Relaxed structures from a DFT study of Rh on Mo's site in Mo (Im-3m)

They can include metastable forms and reference structures, such as a clean host or a free molecule. Learned potentials proposed many of the starting structures, and made any amorphous part.

A periodic cell (Mo215Rh), relaxed in r2SCAN:
216
Lattice="-9.4532 9.4532 9.4532 9.4532 -9.4532 9.4532 9.4532 9.4532 -9.4532" pbc="T T T"
Mo 7.856 7.856 -7.856
Mo 6.296 6.296 -6.296
Mo 9.453 6.305 -6.305
Mo 6.305 9.453 -6.305
Mo 4.727 4.727 -4.727
Mo 7.879 4.729 -4.729
Mo 11.028 4.729 -4.729
Mo 4.729 7.879 -4.729
Mo 7.879 7.879 -4.726
Mo 4.729 11.028 -4.729
Mo 3.157 3.157 -3.157
Mo 6.303 3.15 -3.15
Mo 12.604 3.15 -3.15
Mo 3.15 6.303 -3.15
Mo 6.303 6.303 -3.151
Mo 9.453 6.302 -3.151
Mo 6.302 9.453 -3.151
Mo 3.15 12.604 -3.15
Mo 9.453 3.149 -3.149
Mo 3.149 9.453 -3.149
Mo 1.597 1.597 -1.597
Mo 4.727 1.574 -1.574
Mo 7.878 1.575 -1.575
Mo 11.029 1.575 -1.575
Mo 14.18 1.574 -1.574
Mo 1.574 4.727 -1.574
Mo 4.724 4.724 -1.574
Mo 7.877 4.727 -1.576
Mo 11.029 4.727 -1.576
Mo 1.575 7.878 -1.575
Mo 4.727 7.877 -1.576
Mo 7.879 7.879 -1.575
Mo 1.575 11.029 -1.575
Mo 4.727 11.029 -1.576
Mo 1.574 14.18 -1.574
Rh 0 0 0
Mo 3.099 0 0
Mo 6.285 0 0
Mo 9.453 0 0
Mo 12.622 0 0
Mo 15.808 0 0
Mo 0 3.099 0
Mo 3.148 3.148 0
Mo 6.302 3.151 0
Mo 9.453 3.15 0
Mo 12.605 3.151 0
Mo 0 6.285 0
Mo 3.151 6.302 0
Mo 6.304 6.304 0
Mo 9.453 6.303 0
Mo 0 9.453 0
Mo 3.15 9.453 0
Mo 6.303 9.453 0
Mo 0 12.622 0
Mo 3.151 12.605 0
Mo 0 15.808 0
Mo 1.597 -1.597 1.597
Mo 4.727 -1.574 1.574
Mo 7.878 -1.575 1.575
Mo 11.029 -1.575 1.575
Mo 14.18 -1.574 1.574
Mo -1.597 1.597 1.597
Mo 1.597 1.597 1.597
Mo 4.727 1.574 1.574
Mo 7.878 1.575 1.575
Mo 11.029 1.575 1.575
Mo 14.18 1.574 1.574
Mo -1.574 4.727 1.574
Mo 1.574 4.727 1.574
Mo 4.724 4.724 1.574
Mo 7.877 4.727 1.576
Mo 11.029 4.727 1.576
Mo -1.575 7.878 1.575
Mo 1.575 7.878 1.575
Mo 4.727 7.877 1.576
Mo 7.879 7.879 1.575
Mo -1.575 11.029 1.575
Mo 1.575 11.029 1.575
Mo 4.727 11.029 1.576
Mo -1.574 14.18 1.574
Mo 1.574 14.18 1.574
Mo 9.453 -3.149 3.149
Mo 0 0 3.099
Mo 3.148 0 3.148
Mo 0 3.148 3.148
Mo 9.453 3.149 3.149
Mo -3.149 9.453 3.149
Mo 3.149 9.453 3.149
Mo 3.157 -3.157 3.157
Mo 6.303 -3.15 3.15
Mo 12.604 -3.15 3.15
Mo 6.302 0 3.151
Mo 9.453 0 3.15
Mo 12.605 0 3.151
Mo -3.157 3.157 3.157
Mo 3.157 3.157 3.157
Mo 6.303 3.15 3.15
Mo 12.604 3.15 3.15
Mo -3.15 6.303 3.15
Mo 0 6.302 3.151
Mo 3.15 6.303 3.15
Mo 6.303 6.303 3.151
Mo 9.453 6.302 3.151
Mo 0 9.453 3.15
Mo 6.302 9.453 3.151
Mo -3.15 12.604 3.15
Mo 0 12.605 3.151
Mo 3.15 12.604 3.15
Mo 4.727 -4.727 4.727
Mo 7.879 -4.729 4.729
Mo 11.028 -4.729 4.729
Mo 1.574 -1.574 4.727
Mo 4.724 -1.574 4.724
Mo 7.877 -1.576 4.727
Mo 11.029 -1.576 4.727
Mo -1.574 1.574 4.727
Mo 1.574 1.574 4.727
Mo 4.724 1.574 4.724
Mo 7.877 1.576 4.727
Mo 11.029 1.576 4.727
Mo -4.727 4.727 4.727
Mo -1.574 4.724 4.724
Mo 1.574 4.724 4.724
Mo 4.727 4.727 4.727
Mo 7.879 4.729 4.729
Mo 11.028 4.729 4.729
Mo -4.729 7.879 4.729
Mo -1.576 7.877 4.727
Mo 1.576 7.877 4.727
Mo 4.729 7.879 4.729
Mo 7.879 7.879 4.726
Mo -4.729 11.028 4.729
Mo -1.576 11.029 4.727
Mo 1.576 11.029 4.727
Mo 4.729 11.028 4.729
Mo 6.296 -6.296 6.296
Mo 9.453 -6.305 6.305
Mo 3.15 -3.15 6.303
Mo 6.303 -3.151 6.303
Mo 9.453 -3.151 6.302
Mo 0 0 6.285
Mo 3.151 0 6.302
Mo 6.304 0 6.304
Mo 9.453 0 6.303
Mo -3.15 3.15 6.303
Mo 0 3.151 6.302
Mo 3.15 3.15 6.303
Mo 6.303 3.151 6.303
Mo 9.453 3.151 6.302
Mo -6.296 6.296 6.296
Mo -3.151 6.303 6.303
Mo 0 6.304 6.304
Mo 3.151 6.303 6.303
Mo 6.296 6.296 6.296
Mo 9.453 6.305 6.305
Mo -6.305 9.453 6.305
Mo -3.151 9.453 6.302
Mo 0 9.453 6.303
Mo 3.151 9.453 6.302
Mo 6.305 9.453 6.305
Mo 7.856 -7.856 7.856
Mo 4.729 -4.729 7.879
Mo 7.879 -4.726 7.879
Mo 1.575 -1.575 7.878
Mo 4.727 -1.576 7.877
Mo 7.879 -1.575 7.879
Mo -1.575 1.575 7.878
Mo 1.575 1.575 7.878
Mo 4.727 1.576 7.877
Mo 7.879 1.575 7.879
Mo -4.729 4.729 7.879
Mo -1.576 4.727 7.877
Mo 1.576 4.727 7.877
Mo 4.729 4.729 7.879
Mo 7.879 4.726 7.879
Mo -7.856 7.856 7.856
Mo -4.726 7.879 7.879
Mo -1.575 7.879 7.879
Mo 1.575 7.879 7.879
Mo 4.726 7.879 7.879
Mo 7.856 7.856 7.856
Mo 6.305 -6.305 9.453
Mo 6.302 -3.151 9.453
Mo 3.149 -3.149 9.453
Mo 0 0 9.453
Mo 3.15 0 9.453
Mo 6.303 0 9.453
Mo -3.149 3.149 9.453
Mo 3.149 3.149 9.453
Mo 0 3.15 9.453
Mo 6.302 3.151 9.453
Mo -6.305 6.305 9.453
Mo -3.151 6.302 9.453
Mo 0 6.303 9.453
Mo 3.151 6.302 9.453
Mo 6.305 6.305 9.453
Mo 4.729 -4.729 11.028
Mo 1.575 -1.575 11.029
Mo 4.727 -1.576 11.029
Mo -1.575 1.575 11.029
Mo 1.575 1.575 11.029
Mo 4.727 1.576 11.029
Mo -4.729 4.729 11.028
Mo -1.576 4.727 11.029
Mo 1.576 4.727 11.029
Mo 4.729 4.729 11.028
Mo 3.15 -3.15 12.604
Mo 0 0 12.622
Mo 3.151 0 12.605
Mo -3.15 3.15 12.604
Mo 0 3.151 12.605
Mo 3.15 3.15 12.604
Mo 1.574 -1.574 14.18
Mo -1.574 1.574 14.18
Mo 1.574 1.574 14.18
Mo 0 0 15.808
